Relaxed crystal structures

LaNi2GeSb (P4/nmm), relaxed in r2SCAN+rVV10:
{"group": "P4/nmm", "origin": 2, "cell": {"a": 4.298, "c": 9.932}, "sites": [["La", "2c", 0.25, 0.25, 0.2609], ["Ni", "2a", 0.75, 0.25, 0], ["Ni", "2c", 0.25, 0.25, 0.6085], ["Ge", "2b", 0.75, 0.25, 0.5], ["Sb", "2c", 0.25, 0.25, 0.866]]}

LaNi2GeSb (P4/nmm), relaxed in r2SCAN+rVV10:
{"group": "P4/nmm", "origin": 2, "cell": {"a": 4.347, "c": 9.791}, "sites": [["La", "2c", 0.25, 0.25, 0.2288], ["Ni", "2a", 0.75, 0.25, 0], ["Ni", "2c", 0.25, 0.25, 0.6376], ["Sb", "2b", 0.75, 0.25, 0.5], ["Ge", "2c", 0.25, 0.25, 0.8824]]}

LaPd2GeSb (P4/nmm), relaxed in r2SCAN+rVV10:
{"group": "P4/nmm", "origin": 2, "cell": {"a": 4.48, "c": 10.375}, "sites": [["La", "2c", 0.25, 0.25, 0.2621], ["Pd", "2a", 0.75, 0.25, 0], ["Pd", "2c", 0.25, 0.25, 0.6087], ["Ge", "2b", 0.75, 0.25, 0.5], ["Sb", "2c", 0.25, 0.25, 0.8607]]}

TiGeSb (P4/nmm), relaxed in r2SCAN+rVV10:
{"group": "P4/nmm", "origin": 2, "cell": {"a": 3.688, "c": 8.216}, "sites": [["Ti", "2c", 0.25, 0.25, 0.2472], ["Ge", "2a", 0.75, 0.25, 0], ["Sb", "2c", 0.25, 0.25, 0.6159]]}

Zr5Ge2Sb2 (Cmcm), relaxed in r2SCAN+rVV10:
{"group": "Cmcm", "cell": {"a": 14.804, "b": 8.507, "c": 5.804}, "sites": [["Zr", "8e", 0.3397, 0, 0], ["Zr", "4c", 0, 0.2727, 0.25], ["Zr", "8g", 0.1291, 0.8598, 0.25], ["Ge", "4a", 0, 0, 0], ["Ge", "4c", 0, 0.6046, 0.25], ["Sb", "8g", 0.3036, 0.6941, 0.25]]}

Hf2Zr3Ge2Sb2 (Cmcm), relaxed in r2SCAN+rVV10:
{"group": "Cmcm", "cell": {"a": 14.762, "b": 8.474, "c": 5.76}, "sites": [["Hf", "8e", 0.3402, 0, 0], ["Zr", "4c", 0, 0.2734, 0.25], ["Zr", "8g", 0.1295, 0.8593, 0.25], ["Ge", "4a", 0, 0, 0], ["Ge", "4c", 0, 0.6042, 0.25], ["Sb", "8g", 0.3032, 0.6942, 0.25]]}

Zr5Ge2Sb2 (P21/c), no spin, relaxed in r2SCAN+rVV10:
{"group": "P2_1/c", "cell": {"a": 7.888, "b": 7.293, "c": 7.354, "beta": 115.83}, "sites": [["Zr", "2a", 0, 0, 0], ["Zr", "4e", 0.2484, 0.3306, 0.2807], ["Zr", "4e", 0.7374, 0.3344, 0.04], ["Ge", "4e", 0.0025, 0.6298, 0.1317], ["Sb", "4e", 0.4139, 0.0062, 0.195]]}
